Relaxed structures: amorphous SiO2/HfO2 with an oxide layer of 50% Tc and 50% Zr

Each slab has the added oxide between SiO2 below and HfO2 above. Learned potentials melted, quenched and relaxed it. DFT then relaxed only its middle, for up to 12 steps.

A slab (Hf24O118Si24Tc4Zr4), relaxed in r2SCAN:
174
Lattice="10.5 0 0 0 10.5 0 0 0 31" pbc="T T F"
O 8.882 0.385 5.109
O 0.942 1.291 5.202
O 3.593 0.827 5.336
O 0.524 9.231 5.331
O 6.196 0.616 5.421
O 0.556 6.672 5.563
Si 10.387 0.167 5.689
O 2.601 3.229 5.844
Si 2.325 1.642 5.945
O 7.774 2.646 5.902
Si 7.65 1.052 5.954
O 9.667 4.363 6.06
O 2.803 8.039 6.068
Si 1.197 8.036 6.184
Si 4.857 0.524 6.319
O 7.023 5.058 6.325
O 5.389 7.23 6.251
Si 0.125 5.529 6.629
Si 8.195 3.984 6.681
O 4.294 5.002 6.656
Si 5.708 5.776 6.912
Si 4.173 8.086 6.928
O 4.696 9.592 7.021
Si 2.924 4.26 7.059
O 10.269 0.291 7.299
O 1.544 5.079 7.289
O 7.701 0.554 7.506
O 2.305 1.253 7.548
O 4.858 1.587 7.577
O 9.619 6.216 7.723
O 0.794 8.129 7.781
O 8.791 8.791 8.203
Si 8.999 10.402 8.209
O 8.339 3.732 8.277
O 3.883 7.493 8.422
Si 3.509 1.893 8.455
O 3.242 3.494 8.464
O 5.988 5.991 8.5
Si 9.894 7.629 8.46
Si 5.016 6.964 9.444
O 9.222 0.49 9.667
O 3.65 1.187 9.881
Si 8.642 3.681 9.877
O 9.976 7.318 10.037
O 5.854 8.249 9.986
O 10.15 3.196 10.385
O 8.394 5.195 10.438
O 7.669 2.492 10.49
O 4.167 6.286 10.636
Si 8.285 1.02 10.877
O 1.314 1.079 10.981
Si 8.936 6.603 11.057
O 7.221 10.341 11.134
Si 2.9 0.788 11.26
Si 6.662 8.812 11.276
Si 0.221 2.146 11.536
O 7.843 7.721 11.481
O 3.242 9.747 11.688
O 9.39 1.306 12.056
Si 3.461 6.06 12.084
O 1.81 5.813 12.152
O 3.401 1.731 12.449
O 9.726 6.261 12.414
O 5.676 8.925 12.544
O 4.036 4.636 12.563
O 6.836 5.366 12.642
O 0.882 2.891 12.82
Si 4.088 8.994 12.884
O 3.643 7.427 12.952
Si 0.589 5.974 13.203
Zr 2.975 3.302 13.579
O 8.409 3.432 13.995
Tc 7.329 4.806 14.135
O 0.903 7.366 14.099
O 9.155 9.098 14.226
O 0.226 4.882 14.307
O 3.864 9.795 14.278
O 2.756 4.989 14.801
O 1.184 10.091 14.789
O 4.22 2.328 14.937
Zr 10.393 3.016 14.901
Tc 0.12 8.745 14.941
O 5.892 4.278 14.983
O 8.049 6.06 14.993
O 1.67 2.107 15.226
Hf 3.061 0.581 15.54
O 9.15 1.223 15.739
Si 2.704 5.649 16.229
O 3.357 7.106 16.469
Zr 5.134 3.109 16.582
O 10.379 8.405 16.567
O 9.977 3.636 16.723
O 1.247 5.763 16.935
O 4.188 1.378 17.15
O 3.628 4.516 17.119
O 7.094 2.232 17.218
O 2.813 9.824 17.188
O 7.754 9.905 17.161
Tc 8.435 0.919 17.291
O 6.548 4.725 17.435
O 8.518 6.396 17.846
O 5.556 7.148 17.889
Hf 10.282 5.062 18.025
Hf 3.493 8.075 18.177
O 9.799 0.826 18.338
Tc 6.853 6.171 18.448
O 4.968 9.462 18.648
O 5.027 3.123 18.846
Zr 3.561 0.542 18.901
O 8.709 4.054 19.126
Hf 3.267 4.201 19.12
Hf 6.99 3.047 19.309
O 2.91 6.347 19.311
O 7.589 1.097 19.353
O 1.228 4.315 19.352
O 2.597 2.218 19.566
O 2.429 9.37 19.6
O 7.332 7.771 19.731
O 6.353 5.274 19.858
O 10.211 6.182 20.025
Hf 5.75 9.234 20.463
O 10.099 9.557 20.57
O 4.536 0.469 20.782
Hf 9.05 0.764 20.768
O 10.16 2.432 20.776
Hf 9.074 7.734 20.852
Hf 1.75 5.981 21.039
O 4.408 7.936 20.994
O 3.315 4.34 21.149
Hf 9.36 4.345 21.064
O 7.631 2.858 21.25
Hf 1.625 2.68 21.304
O 7.611 9.714 21.328
Hf 1.581 9.454 21.368
O 8.16 5.995 21.527
O 0.893 7.626 21.721
O 1.317 0.814 21.796
O 0.737 4.473 21.915
O 5.362 2.57 22.55
O 5.424 6.004 22.554
O 5.426 9.54 22.632
O 8.856 0.859 22.881
O 8.848 7.964 22.916
Hf 4.475 0.828 23.012
O 2.914 2.542 23.021
O 8.826 4.161 23.034
Hf 4.42 4.313 23.041
O 2.902 6.136 22.984
O 2.934 9.474 23.001
Hf 4.472 7.728 23.064
Hf 7.348 2.561 23.341
Hf 7.348 6.064 23.34
Hf 7.348 9.562 23.344
O 6.458 0.812 23.966
O 0.433 2.552 23.997
O 6.46 4.312 23.959
O 0.432 6.057 24
O 6.457 7.812 23.968
O 0.432 9.556 24.009
Hf 9.87 0.81 24.713
Hf 9.872 4.31 24.701
Hf 9.87 7.81 24.709
O 3.51 0.808 24.887
Hf 2.184 2.557 24.934
O 3.512 4.312 24.885
Hf 2.185 6.058 24.936
O 3.514 7.81 24.897
Hf 2.185 9.556 24.939
O 8.656 2.559 25.06
O 8.654 6.054 25.056
O 8.653 9.556 25.066
O 1.145 0.81 25.782
O 1.145 4.305 25.773
O 1.144 7.804 25.781

A slab (Hf24O118Si24Tc4Zr4), relaxed in r2SCAN:
174
Lattice="10.5 0 0 0 10.5 0 0 0 31" pbc="T T F"
O 8.595 2.858 5.29
O 0.786 3.398 5.466
O 10.207 0.818 5.554
O 5.875 2.416 5.611
O 2.65 5.409 5.628
O 3.262 2.797 5.765
O 3.583 8.041 5.838
O 1.741 9.798 5.83
Si 10.053 2.413 5.892
O 4.184 0.282 6.05
Si 7.246 3.088 6.191
Si 2.167 3.931 6.169
O 9.866 8.601 6.248
Si 4.482 1.883 6.295
O 5.073 6.066 6.402
Si 3.532 6.531 6.442
O 7.477 7.368 6.44
Si 3.209 9.513 6.426
Si 0.245 10.005 6.364
O 7.181 4.684 6.473
Si 6.567 6.095 6.977
Si 8.673 8.107 7.272
O 10.048 2.59 7.502
O 7.49 2.323 7.6
O 2.063 4.099 7.804
O 4.572 2.184 7.884
O 2.935 6.519 7.963
O 3.147 9.309 8.028
O 0.291 10.341 7.954
O 8.343 9.506 8.067
Si 8.811 2.454 8.522
O 8.938 7.068 8.541
O 6.499 6.269 8.598
Si 2.335 5.307 8.874
Si 9.527 10.202 8.964
Si 4.741 1.444 9.318
O 5.934 0.304 9.37
O 8.989 1.142 9.425
O 8.68 3.707 9.534
Si 7.63 6.91 9.554
Si 3.206 9.542 9.606
O 3.387 0.652 9.788
O 1.071 5.726 9.755
O 3.537 4.828 9.861
O 7.091 8.342 10.115
O 5.024 2.645 10.335
O 4.514 8.816 10.259
O 1.934 8.867 10.29
Si 5.981 9.484 10.335
O 9.91 9.482 10.346
O 7.913 5.919 10.764
Si 4.196 3.872 10.979
Si 8.52 4.422 10.983
Si 0.617 8.863 11.223
Si 0.604 5.851 11.308
O 9.995 4.72 11.589
O 0.13 7.361 11.569
O 6.267 10.115 11.834
O 2.966 3.264 11.878
O 7.613 3.577 11.999
O 5.229 4.647 11.95
O 1.815 5.567 12.351
O 0.963 9.665 12.571
Si 6.279 3.819 12.938
Si 2.274 4.151 13.026
O 5.544 2.44 13.37
O 3.15 0.465 13.498
Tc 6.849 9.833 13.534
O 8.354 0.032 13.719
O 6.976 8.178 13.71
Si 2.157 9.728 13.69
O 1.07 3.397 13.811
O 2.868 8.272 13.81
O 3.295 4.581 14.215
O 6.684 4.653 14.245
O 5.697 0.013 14.62
Zr 4.261 1.694 14.757
Zr 3.17 6.6 14.864
O 1.341 10.018 15.128
O 1.115 5.607 15.223
O 2.189 2.105 15.602
Tc 1.218 3.908 15.68
O 4.91 6.473 15.805
O 4.953 3.084 16.097
Zr 6.154 4.829 16.176
O 7.367 9.179 16.237
O 3.668 0.339 16.305
O 10.227 3.53 16.301
O 2.484 7.172 16.605
Tc 1.763 0.44 16.659
O 2.3 4.085 17.036
O 0.289 1.112 17.095
O 7.708 5.154 17.359
O 9.858 8.663 17.366
O 4.777 8.707 17.667
Tc 8.177 9.161 17.713
O 4.875 4.948 17.838
O 1.943 9.528 17.753
Hf 0.931 7.38 17.906
Hf 4.245 6.857 18.036
O 5.332 1.476 18.093
Hf 4.113 3.106 18.164
O 2.588 1.414 18.346
O 10.452 5.798 18.342
Hf 4.141 10.351 18.402
O 8.018 0.186 18.487
O 7.499 8 18.721
Hf 8.776 4.739 19.025
O 2.502 6.612 19.049
O 7.936 3.031 19.119
O 2.778 3.605 19.681
O 5.21 6.94 19.753
Hf 6.623 1.744 19.88
O 5.293 3.298 19.859
O 0.21 3.67 19.875
O 0.527 7.949 19.87
O 0.378 0.052 20.015
O 5.41 10.451 19.976
Zr 1.349 2.017 20.278
Hf 1.626 5.196 20.286
O 2.842 9.598 20.396
Si 1.26 9.272 20.537
O 8.244 6.117 20.554
O 8.034 1.249 21.16
Hf 6.295 7.035 21.282
O 3.081 1.744 21.384
Hf 9.683 7.219 21.543
O 8.46 8.787 21.528
Hf 4.257 3.63 21.571
Hf 4.384 0.056 21.662
Hf 9.417 0.123 21.661
O 2.945 5.066 21.698
O 0.404 5.68 21.815
O 0.389 1.631 21.994
O 5.572 1.738 21.952
O 5.737 5.274 22.008
O 0.641 8.933 22.023
O 5.553 8.797 22.054
O 4.446 0.066 23.686
O 9.697 0.072 23.68
O 4.442 3.569 23.683
O 9.691 3.571 23.681
O 4.445 7.069 23.686
O 9.694 7.063 23.683
O 1.722 0.064 23.882
O 6.974 0.066 23.872
O 1.72 3.566 23.886
O 6.97 3.566 23.874
O 1.722 7.06 23.884
O 6.971 7.066 23.874
Hf 0.607 1.815 24.167
Hf 5.856 1.815 24.164
Hf 0.605 5.313 24.173
Hf 5.855 5.316 24.163
Hf 0.609 8.813 24.167
Hf 5.855 8.816 24.168
Hf 3.193 0.063 25.271
Hf 8.443 0.066 25.263
Hf 3.194 3.563 25.272
Hf 8.44 3.565 25.265
Hf 3.193 7.062 25.273
Hf 8.441 7.064 25.265
O 4.486 1.815 25.637
O 9.734 1.818 25.636
O 4.489 5.316 25.64
O 9.735 5.315 25.645
O 4.487 8.818 25.643
O 9.735 8.818 25.634
O 2.045 1.814 25.698
O 7.293 1.815 25.691
O 2.046 5.313 25.704
O 7.293 5.316 25.689
O 2.044 8.812 25.696
O 7.294 8.816 25.691

A slab (Hf24O118Si24Tc4Zr4), relaxed in r2SCAN:
174
Lattice="10.5 0 0 0 10.5 0 0 0 31" pbc="T T F"
O 2.804 2.815 5.376
O 8.186 3.61 5.358
O 5.684 2.677 5.524
O 4.209 0.537 5.587
O 9.304 6.249 5.614
O 7.726 0.898 5.742
O 0.268 4.088 5.697
O 0.856 7.983 5.799
Si 4.201 2.12 5.949
Si 7.235 2.443 6.032
Si 9.264 4.665 6.031
O 8.827 8.846 6.04
O 6.186 9.282 6.02
O 3.549 8.567 6.107
Si 1.425 3.113 6.268
Si 9.853 7.605 6.35
Si 4.667 9.713 6.408
Si 7.643 9.903 6.433
O 0.707 1.694 6.662
Si 2.077 8.446 6.782
O 1.689 9.894 7.387
O 4.124 2.274 7.555
O 8.797 4.752 7.585
O 7.365 2.613 7.654
O 1.978 3.761 7.653
Si 0.971 0.713 7.945
O 2.145 7.383 8.015
O 10.065 7.369 7.977
O 4.688 10.034 7.996
O 7.71 10.076 8.044
Si 2.926 2.761 8.522
Si 7.881 3.848 8.572
O 10.11 0.345 8.707
O 6.629 4.855 8.917
O 1.993 1.491 8.952
Si 0.854 7.152 8.98
O 5.846 7.511 9.018
Si 5.531 9.068 9.066
Si 8.658 10.497 9.28
O 3.503 3.385 9.846
O 8.662 3.482 9.945
O 1.288 5.996 10.01
Si 6.099 6.006 9.959
O 0.676 8.463 9.991
O 7.847 1.115 10.069
O 8.61 9.169 10.111
O 4.574 5.655 10.383
O 5.677 9.715 10.464
O 9.295 6.829 10.674
Si 9.785 8.332 10.825
Si 8.263 2.328 11.046
Si 3.815 4.39 11.066
O 6.998 6.07 11.25
Si 1.609 6.177 11.646
O 7.027 2.839 11.92
O 2.514 4.859 11.867
O 9.423 1.829 12.026
O 2.565 7.462 12.044
Si 5.729 9.937 12.109
O 5.267 0.961 12.222
O 4.632 3.573 12.165
O 9.819 9.018 12.298
Zr 8.798 5.841 12.377
O 0.319 6.228 12.557
Si 5.643 2.465 12.693
O 4.602 8.976 12.724
O 7.195 9.637 12.696
Si 3.088 8.534 13.136
O 9.442 4.08 13.23
Si 8.549 8.954 13.361
O 2.093 9.758 13.407
Si 9.54 2.51 13.547
O 8.276 7.381 13.618
O 7.122 5.093 13.79
O 0.347 1.801 14.182
O 5.635 2.437 14.295
O 8.295 2.041 14.505
O 3.367 7.863 14.641
O 9.144 9.774 14.602
Zr 0.585 10.374 14.617
O 2.055 5.486 14.685
O 0.803 7.908 15.029
Tc 7.153 5.573 15.416
O 6.21 10.188 15.535
Zr 6.782 1.56 15.64
O 5.905 6.733 15.661
Tc 1.961 6.828 15.651
O 6.776 4.137 16.218
O 8.649 6.136 16.17
Zr 5.043 8.748 16.28
O 1.158 10.427 16.453
O 2.977 3.088 16.583
O 3.349 7.041 16.848
O 9.47 3.721 16.928
O 3.784 10.006 16.944
O 0.999 6.069 17.145
O 8.406 1.33 17.209
O 5.452 2.275 17.332
O 4.627 4.892 17.771
Tc 4.003 3.081 17.895
O 5.879 8.313 18.023
O 0.528 1.69 18.12
Tc 9.488 2.377 18.064
Hf 9.424 5.572 18.118
Hf 2.248 10.353 18.121
Hf 2.597 6.076 18.547
O 1.653 8.442 18.46
O 7.592 5.182 18.712
O 3.302 1.823 18.936
O 10.191 4.115 19.222
O 2.811 4.199 19.2
Hf 5.768 5.287 19.438
O 9.514 6.983 19.602
O 3.931 9.8 19.64
O 8.733 2.227 19.68
O 4.183 6.786 19.71
O 9.514 9.835 19.684
Hf 5.499 8.622 19.928
O 5.207 3.536 19.996
O 1.491 0.005 20.11
Hf 0.486 8.546 20.063
O 1.577 6.437 20.214
O 6.612 6.809 20.701
O 6.755 9.901 20.694
Hf 3.385 3.262 21.124
Hf 10.064 3.259 21.105
O 1.436 3.022 21.173
Hf 8.545 10.344 21.252
Hf 8.465 6.731 21.355
Hf 2.986 10.215 21.371
Hf 3.027 6.904 21.511
O 1.738 8.526 21.681
O 3.949 1.469 21.844
O 9.412 5.041 21.847
O 4.313 8.503 21.848
O 9.517 1.496 21.934
O 3.933 5.072 21.883
O 9.344 8.482 21.866
O 2.947 3.264 23.546
O 8.198 3.272 23.549
O 2.953 6.77 23.545
O 2.951 10.276 23.549
O 8.202 10.269 23.55
O 8.2 6.769 23.55
O 0.226 3.27 23.745
O 5.476 3.268 23.743
O 0.228 6.768 23.739
O 5.478 6.77 23.746
O 0.228 10.269 23.747
O 5.48 10.27 23.74
Hf 4.361 1.518 24.033
Hf 9.614 1.519 24.033
Hf 4.365 5.019 24.029
Hf 9.612 5.019 24.034
Hf 4.366 8.521 24.031
Hf 9.614 8.518 24.034
Hf 1.699 3.268 25.132
Hf 6.947 3.268 25.133
Hf 1.7 6.767 25.128
Hf 6.951 6.768 25.136
Hf 1.7 10.269 25.135
Hf 6.949 10.269 25.133
O 2.993 1.52 25.509
O 8.241 1.521 25.504
O 2.994 5.018 25.499
O 8.243 5.021 25.509
O 2.994 8.521 25.501
O 8.244 8.519 25.506
O 0.551 1.52 25.561
O 5.8 1.518 25.559
O 0.553 5.021 25.558
O 5.802 5.019 25.558
O 0.553 8.516 25.559
O 5.803 8.522 25.561

A slab (Hf24O118Si24Tc4Zr4), relaxed in r2SCAN:
174
Lattice="10.5 0 0 0 10.5 0 0 0 31" pbc="T T F"
O 7.322 1.73 5.332
O 6.641 9.567 5.412
O 9.236 10.458 5.441
O 7.495 7.1 5.598
O 0.609 8.67 5.557
O 7.77 4.581 5.65
O 1.306 0.767 5.801
Si 7.697 0.242 5.885
O 10.034 6.24 5.864
O 4.83 7.526 6
O 2.22 6.694 6.058
Si 6.352 8.117 6.144
Si 0.179 10.134 6.096
Si 7.357 3.101 6.239
Si 8.454 5.959 6.24
O 3.028 2.708 6.271
O 4.219 4.967 6.36
Si 0.727 7.261 6.358
Si 3.73 6.478 6.625
O 5.844 3.1 6.856
Si 1.938 1.7 6.973
Si 4.263 3.494 7.027
O 8.655 2.882 7.167
O 7.672 0.173 7.519
O 6.643 8.289 7.727
O 0.143 10.117 7.726
O 0.671 2.4 7.774
O 8.443 6.073 7.874
O 0.541 7.594 7.959
O 2.887 0.908 8.059
O 3.634 6.554 8.222
Si 9.725 2.888 8.355
Si 7.491 9.409 8.528
O 3.903 3.24 8.619
Si 0.024 8.908 8.806
O 10.012 4.357 8.99
O 8.906 8.783 9.024
Si 3.487 1.832 9.307
Si 9.055 5.676 9.348
O 9.204 1.933 9.629
Si 3.671 6.418 9.781
O 6.621 9.77 9.802
O 4.804 1.178 9.996
O 2.307 5.649 10.129
O 5.025 5.608 10.151
O 0.833 9.162 10.172
O 7.703 5.751 10.301
O 10.188 6.437 10.276
O 2.382 2.241 10.373
O 3.78 7.898 10.47
Si 5.918 0.324 10.779
Si 0.957 5.67 11.01
Si 8.798 1.334 11.106
Si 6.288 5.929 11.099
O 7.163 1.259 11.319
O 9.39 10.329 11.371
O 0.537 4.22 11.497
Si 0.44 9.854 11.612
Si 4.588 8.341 11.809
O 5.91 7.355 11.856
O 5.129 9.877 11.864
O 1.346 0.569 12.066
Zr 1.473 2.562 12.062
O 9.581 2.182 12.273
O 6.256 4.819 12.258
O 1.456 6.437 12.353
O 0.703 8.787 12.826
O 3.432 8.162 12.99
O 3.06 3.266 13.057
Si 1.862 7.722 13.181
O 8.051 3.632 13.586
Si 6.602 4.347 13.738
Tc 9.188 2.341 14.275
O 5.471 3.301 14.256
O 0.979 4.719 14.256
O 8.417 0.876 14.391
O 0.534 2.125 14.376
Si 3.845 3.454 14.433
O 6.634 5.578 14.796
O 1.732 7.284 14.805
O 3.626 4.956 15.132
O 3.322 2.387 15.504
Tc 1.015 5.606 15.666
O 2.09 10.101 15.698
O 9.033 3.016 15.809
O 9.954 6.135 15.88
O 4.47 7.844 15.919
Hf 1.694 1.439 16.033
Zr 5.107 6.008 15.965
Zr 2.719 8.433 16.5
O 1.157 4.302 16.927
O 7.65 0.933 17.002
O 2.076 6.514 17.15
O 0.009 1.367 17.159
O 10.38 8.267 17.582
O 6.026 9.348 17.628
O 5.043 1.478 17.831
O 5.332 5.529 17.864
Tc 6.423 0.433 18.003
O 8.179 6.82 18.047
O 2.388 1.697 18.052
O 3.031 8.874 18.406
Hf 1.7 5.314 18.776
Tc 9.297 7.798 18.8
Hf 0.486 1.772 18.937
O 3.186 4.055 19.172
O 8.567 9.321 19.188
Hf 3.718 2.034 19.479
O 0.499 3.875 19.636
O 0.366 6.822 19.58
O 6.907 0.584 19.719
Hf 4.78 5.321 19.698
O 9.179 2.081 19.851
O 3.053 6.447 19.946
O 0.223 0.037 20.012
O 5.402 3.329 19.966
O 5.557 7.377 20.005
Hf 3.716 8.46 20.146
O 4.301 0.036 20.194
O 2.152 1.664 20.719
O 8.729 7.25 20.789
Hf 8.802 0.343 20.942
O 8.069 4.316 21.127
Hf 9.822 3.557 21.239
O 2.04 8.711 21.324
Hf 0.206 7.303 21.548
Zr 5.799 0.194 21.608
Hf 6.707 7.454 21.6
O 7.422 9.366 21.606
Hf 1.335 0.102 21.666
Hf 6.423 3.413 21.677
O 5.572 5.419 21.767
O 7.46 1.615 21.87
O 10.194 1.649 22.121
O 4.883 1.941 22.146
O 10.376 5.414 22.11
O 4.977 8.784 22.089
O 10.115 9.193 22.118
O 6.203 0.156 23.746
O 6.201 3.659 23.746
O 6.203 7.155 23.744
O 0.954 0.156 23.756
O 0.953 3.654 23.753
O 0.955 7.16 23.752
O 3.676 0.16 23.939
O 8.928 0.157 23.946
O 3.672 3.657 23.938
O 8.927 3.658 23.946
O 3.677 7.157 23.946
O 8.925 7.16 23.941
Hf 4.792 1.909 24.225
Hf 10.044 1.908 24.238
Hf 4.789 5.406 24.228
Hf 10.04 5.41 24.231
Hf 4.792 8.909 24.226
Hf 10.044 8.907 24.237
Hf 2.21 0.156 25.337
Hf 7.456 0.156 25.332
Hf 2.206 3.655 25.336
Hf 7.453 3.657 25.332
Hf 2.206 7.157 25.337
Hf 7.453 7.157 25.331
O 0.911 1.908 25.714
O 6.16 1.91 25.699
O 0.908 5.411 25.704
O 6.156 5.408 25.703
O 0.914 8.906 25.712
O 6.16 8.908 25.7
O 3.355 1.907 25.755
O 8.601 1.907 25.759
O 3.35 5.403 25.756
O 8.598 5.41 25.755
O 3.356 8.91 25.755
O 8.602 8.905 25.759

A slab (Hf24O118Si24Tc4Zr4), relaxed in r2SCAN:
174
Lattice="10.5 0 0 0 10.5 0 0 0 31" pbc="T T F"
O 9.89 1.242 5.346
O 2.17 0.05 5.387
O 4.675 0.869 5.412
O 7.197 1.579 5.589
O 4.207 8.718 5.748
O 5.341 3.475 5.867
Si 0.76 0.581 6.039
Si 3.661 10.243 6.017
Si 5.706 1.906 6.132
O 4.379 6.017 6.126
O 2.787 3.875 6.229
Si 8.631 1.666 6.339
Si 4.265 4.461 6.581
Si 4.683 7.5 6.739
O 0.191 9.733 6.746
O 8.65 3.185 6.928
O 0.354 4.46 6.897
O 1.183 1.843 6.965
O 6.298 7.531 7
Si 1.56 3.396 7.176
O 8.454 5.859 7.303
Si 9.352 4.511 7.532
O 8.646 0.603 7.582
O 3.704 10.429 7.642
O 5.608 1.663 7.749
Si 7.62 7.162 7.887
O 8.622 8.437 7.884
Si 9.533 9.768 7.889
O 3.813 7.754 8.095
O 4.452 4.374 8.205
Si 4.726 0.668 8.672
O 2.054 3.38 8.721
O 9.582 4.357 9.128
Si 3.592 3.409 9.275
O 6.984 6.849 9.341
O 10.097 9.706 9.361
O 3.939 1.815 9.509
O 5.858 10.349 9.52
Si 3.3 8.192 9.57
O 1.924 7.425 9.879
O 2.794 9.724 9.945
O 0.687 1.22 10.403
O 4.593 7.784 10.461
Si 10.2 4.823 10.559
Si 6.169 7.377 10.63
Si 9.971 0.086 10.698
O 3.851 3.993 10.748
O 1.321 5.117 10.673
O 9.895 6.463 10.731
Si 6.766 10.27 10.913
Si 1.836 0.12 10.969
O 8.357 0.347 10.956
Si 1.019 6.711 10.984
O 6.94 8.691 11.196
O 6.199 6.141 11.679
O 0.55 9.795 11.701
O 2.945 0.762 11.906
O 9.984 3.954 11.947
O 5.799 0.498 11.984
Si 3.607 3.723 12.325
O 1.298 7.263 12.465
Si 4.369 0.875 12.697
O 2.065 3.44 12.653
O 4.471 2.484 12.943
O 4.101 5.09 13.044
Si 5.333 6.123 13.039
Si 0.608 3.886 13.182
O 4.872 7.631 13.331
O 4.122 10.364 13.92
O 0.767 5.282 14.001
Si 1.051 6.89 14.045
O 6.334 5.664 14.246
O 0.234 2.748 14.284
O 2.367 7.48 14.793
Zr 4.035 8.566 14.798
O 10.331 7.55 14.879
O 7.992 9.196 15.474
O 10.058 0.09 15.631
O 2.185 0.334 15.857
Zr 0.479 1.663 15.906
O 5.54 9.545 15.907
O 4.891 6.845 16.006
Tc 6.378 5.587 16.089
O 6.526 3.919 16.16
O 7.868 6.318 16.314
Zr 9.937 8.764 16.407
O 9.297 2.663 16.856
Tc 6.997 9.539 16.89
O 3.423 8.838 17.183
O 7.112 0.644 17.409
Tc 2.679 10.451 17.514
O 4.053 0.892 17.631
O 0.198 4.758 17.803
O 8.491 8.761 17.812
O 0.941 9.094 17.807
O 1.315 1.463 17.88
O 2.928 5.451 17.882
O 5.753 5.61 17.915
Hf 4.172 6.964 17.99
O 6.026 8.52 18.133
Tc 9.364 3.7 18.241
O 8.085 4.803 18.345
Hf 1.719 5.258 19.408
O 8.522 2.602 19.483
O 2.674 7.286 19.521
O 2.577 10.383 19.469
O 2.634 3.34 19.706
O 0.138 3.542 19.768
O 0.165 6.822 19.819
O 5.606 3.378 19.891
O 7.695 6.943 19.924
O 5.11 6.956 19.895
O 7.782 10.414 19.921
O 5.303 0.007 19.962
Hf 1.357 1.682 20.041
Hf 6.436 5.321 19.975
Hf 1.149 8.675 19.951
O 0.1 10.479 19.994
Zr 6.642 8.705 20.196
Hf 6.616 1.574 20.262
O 7.978 4.877 21.202
O 2.779 5.276 21.227
Hf 3.98 3.447 21.26
Hf 9.241 6.814 21.314
Hf 9.288 3.385 21.448
Hf 3.772 7.032 21.417
Hf 3.918 10.421 21.383
Hf 9.164 10.394 21.399
O 2.793 1.608 21.471
O 2.669 8.794 21.493
O 7.98 1.7 21.741
O 0.029 8.587 21.744
O 8.075 8.642 21.669
O 5.278 1.704 21.844
O 0.111 1.752 21.777
O 5.266 5.204 21.758
O 5.26 8.663 21.826
O 10.42 5.129 21.899
O 4.133 3.416 23.487
O 9.383 3.409 23.483
O 4.125 6.925 23.491
O 9.377 6.919 23.484
O 4.123 10.422 23.488
O 9.374 10.42 23.482
O 1.411 3.417 23.676
O 6.66 3.417 23.675
O 1.403 6.919 23.683
O 6.652 6.92 23.685
O 1.401 10.42 23.682
O 6.651 10.418 23.684
Hf 0.289 1.669 23.968
Hf 5.539 1.669 23.971
Hf 0.294 5.165 23.967
Hf 5.543 5.166 23.972
Hf 0.288 8.67 23.969
Hf 5.537 8.671 23.976
Hf 2.876 3.417 25.07
Hf 8.128 3.414 25.067
Hf 2.874 6.919 25.073
Hf 8.127 6.917 25.069
Hf 2.872 10.42 25.073
Hf 8.124 10.418 25.069
O 4.167 1.669 25.445
O 9.417 1.664 25.442
O 4.171 5.168 25.441
O 9.422 5.163 25.435
O 4.166 8.674 25.449
O 9.418 8.669 25.439
O 1.725 1.672 25.497
O 6.977 1.67 25.497
O 1.731 5.166 25.496
O 6.983 5.165 25.497
O 1.725 8.669 25.496
O 6.978 8.668 25.499
